Relaxed surfaces of BiTiRuO6 (P312)

Miller indices refer to the conventional cell with roughly a = 5.2 Å, c = 5.0 Å. A slab's termination, or an adsorbate's site, needn't be the most stable one. Unless it was free, the lattice is the bulk crystal's, which may come from another functional.

A (0001) slab (4 Bi, 24 O, 4 Ru and 4 Ti atoms), relaxed in r2SCAN with the first 18 atoms held:
36
Lattice="5.1418 0 0 -2.5709 4.4529 0 0 0 33.119" pbc="T T F"
O 0.943 1.644 12.306
O -1.618 2.814 12.306
O 0.676 4.447 12.306
Ti 2.571 1.484 13.38
Ru 0 2.969 13.38
O -0.943 1.644 14.454
O 1.618 2.814 14.454
O -0.676 4.447 14.454
Bi 0 0 15.858
O 0.943 1.644 17.261
O -1.618 2.814 17.261
O 0.676 4.447 17.261
Ti 2.571 1.484 18.336
Ru 0 2.969 18.336
O -0.943 1.644 19.41
O 1.618 2.814 19.41
O -0.676 4.447 19.41
Bi 0 0 20.813
O 0.969 1.72 7.375
O -1.566 2.754 7.375
O 0.597 4.432 7.375
Ru 0 2.969 8.206
Ti 2.571 1.484 8.594
O -0.914 1.636 9.487
O 1.611 2.843 9.487
O -0.697 4.426 9.487
Bi 0 0 10.858
O 3.293 0.018 22.31
O 0.94 1.592 22.31
O 3.479 2.843 22.31
Ti 2.571 1.484 23.198
Ru 0 2.969 23.395
O 1.837 0.017 24.528
O 4.208 1.583 24.528
O 1.667 2.853 24.528
Bi 0 0 25.506

A (11-22) slab (12 Bi, 72 O, 12 Ru and 12 Ti atoms), relaxed in r2SCAN:
108
Lattice="8.9058 0 0 0 14.2823 0 0 0 24.2299" pbc="T T F"
O 4.458 4.701 7.028
O 4.458 11.842 7.028
O 1.988 6.765 7.222
O 1.988 13.907 7.222
O 1.919 3.874 7.547
O 7.025 4.04 7.528
O 1.919 11.015 7.547
O 7.025 11.181 7.527
Ru 3.012 5.529 7.816
O 7.252 6.903 7.841
Ru 3.012 12.67 7.816
O 7.253 14.044 7.841
Bi 4.372 1.863 7.868
Ti 5.989 5.638 7.935
Bi 4.372 9.005 7.868
Ti 5.989 12.779 7.935
O 4.506 6.907 8.16
O 4.506 14.048 8.16
O 8.832 2.305 9.02
O 8.832 9.446 9.02
Ti 1.439 3.557 9.224
Ti 1.439 10.698 9.224
Bi 8.76 0.003 9.327
O 5.937 2.165 9.276
Ru 7.367 3.557 9.285
Bi 8.76 7.144 9.327
O 5.937 9.306 9.276
Ru 7.367 10.699 9.285
O 2.888 2.117 9.364
O 2.888 9.258 9.363
O 8.85 4.773 9.567
O 2.763 5.036 9.61
O 8.85 11.914 9.567
O 2.763 12.177 9.61
O 6.054 5.006 9.658
O 6.054 12.147 9.658
O 7.286 0.259 10.989
O 4.455 0.499 11.02
O 7.286 7.4 10.989
O 4.455 7.64 11.02
O 1.717 0.302 11.157
O 7.292 3.098 11.238
O 1.717 7.443 11.156
O 7.292 10.239 11.238
Ru 2.983 1.752 11.318
Ti 5.926 1.76 11.293
O 1.632 3.108 11.306
Ru 2.983 8.893 11.318
Ti 5.926 8.901 11.293
O 1.632 10.249 11.306
Bi 4.413 5.357 11.393
Bi 4.413 12.498 11.393
O 4.465 2.978 11.61
O 4.465 10.119 11.61
O 0.012 5.751 12.62
O 0.012 12.892 12.62
Bi 8.866 3.372 12.837
Bi 8.866 10.514 12.836
O 6.085 5.621 12.924
Ti 1.473 6.969 12.937
Ru 7.436 6.977 12.912
O 6.085 12.762 12.924
Ti 1.473 14.111 12.937
Ru 7.436 14.118 12.911
O 2.839 5.631 12.992
O 2.839 12.772 12.992
O 6.17 1.286 13.073
O 6.17 8.427 13.073
O 0.002 1.089 13.21
O 2.833 1.329 13.241
O 0.002 8.23 13.21
O 2.833 8.47 13.24
O 1.601 3.723 14.572
O 7.216 3.693 14.62
O 7.216 10.834 14.62
O 1.601 10.864 14.572
O 4.397 3.956 14.663
O 4.397 11.097 14.663
Bi 4.307 1.585 14.903
Ru 2.914 5.172 14.945
O 7.341 6.612 14.866
Bi 4.307 8.726 14.903
Ru 2.914 12.313 14.945
O 7.341 13.753 14.866
Ti 5.892 5.172 15.006
O 1.484 6.564 14.954
Ti 5.892 12.313 15.005
O 1.484 13.705 14.954
O 4.379 6.424 15.21
O 4.379 13.565 15.21
O 0.054 1.822 16.07
O 0.053 8.964 16.07
Ti 1.536 3.091 16.295
Ti 1.536 10.232 16.295
O 2.8 1.826 16.389
Ru 7.465 3.2 16.414
Bi 8.825 6.866 16.362
O 2.799 8.967 16.389
Ru 7.465 10.341 16.414
Bi 8.825 14.007 16.362
O 2.572 4.689 16.702
O 6.372 4.855 16.683
O 2.572 11.83 16.702
O 6.372 11.996 16.683
O 6.441 1.964 17.008
O 6.441 9.105 17.008
O 0.005 4.028 17.202
O 0.005 11.169 17.202

A (10-11) slab (8 Bi, 48 O, 8 Ru and 8 Ti atoms), relaxed in r2SCAN with the first 28 atoms held:
72
Lattice="5.1418 0 0 0 13.3246 0 0 0 26.9431" pbc="T T F"
Ru 2.571 4.537 11.266
Ru 0 11.199 11.266
O 3.513 2.853 11.533
O 0.943 9.515 11.533
Bi 2.571 0.71 11.818
Bi 0 7.372 11.818
O 4.189 5.233 12.098
O 1.618 11.896 12.098
Ti 0 3.545 12.37
Ti 2.571 10.207 12.37
O 0.676 1.75 12.76
O 3.246 8.412 12.76
O 1.628 4.451 12.969
O 4.199 11.114 12.969
O 3.524 0.659 13.974
O 0.953 7.321 13.974
O 4.466 3.348 14.196
O 1.895 10.01 14.196
Ru 0 1.561 14.578
Ru 2.571 8.223 14.578
O 3.513 6.539 14.845
O 0.943 13.201 14.845
Bi 2.571 4.396 15.13
Bi 0 11.058 15.13
O 1.618 2.257 15.411
O 4.189 8.919 15.411
Ti 2.571 0.569 15.682
Ti 0 7.231 15.682
O 3.575 6.622 7.396
O 1.004 13.284 7.396
O 1.922 2.596 7.679
O 4.493 9.259 7.679
Ru 2.477 0.932 8.13
Ru 5.048 7.594 8.13
O 0.905 5.797 8.204
O 3.476 12.46 8.204
Bi 0.047 3.633 8.6
Bi 2.617 10.295 8.6
O 4.214 1.528 8.777
O 1.643 8.191 8.777
Ti 2.52 6.396 8.888
Ti 5.091 13.058 8.888
O 3.277 4.689 9.456
O 0.707 11.351 9.456
O 1.577 0.766 9.724
O 4.148 7.429 9.724
O 0.915 3.61 10.586
O 3.486 10.272 10.586
O 1.879 6.281 10.85
O 4.45 12.943 10.85
O 0.745 5.482 16.075
O 3.315 12.145 16.075
O 4.232 1.503 16.336
O 1.661 8.165 16.336
O 3.535 4.325 17.146
O 0.964 10.988 17.146
O 1.898 0.396 17.455
O 4.469 7.058 17.455
Ru 0.005 5.311 17.955
Ru 2.576 11.974 17.955
O 0.883 3.564 18.227
O 3.454 10.226 18.227
Bi 5.007 1.473 18.414
Bi 2.436 8.135 18.414
O 1.583 5.937 18.75
O 4.154 12.599 18.75
Ti 2.684 4.1 18.751
Ti 0.113 10.762 18.751
O 3.251 2.484 19.222
O 0.68 9.146 19.222
O 4.079 5.188 19.491
O 1.508 11.85 19.491
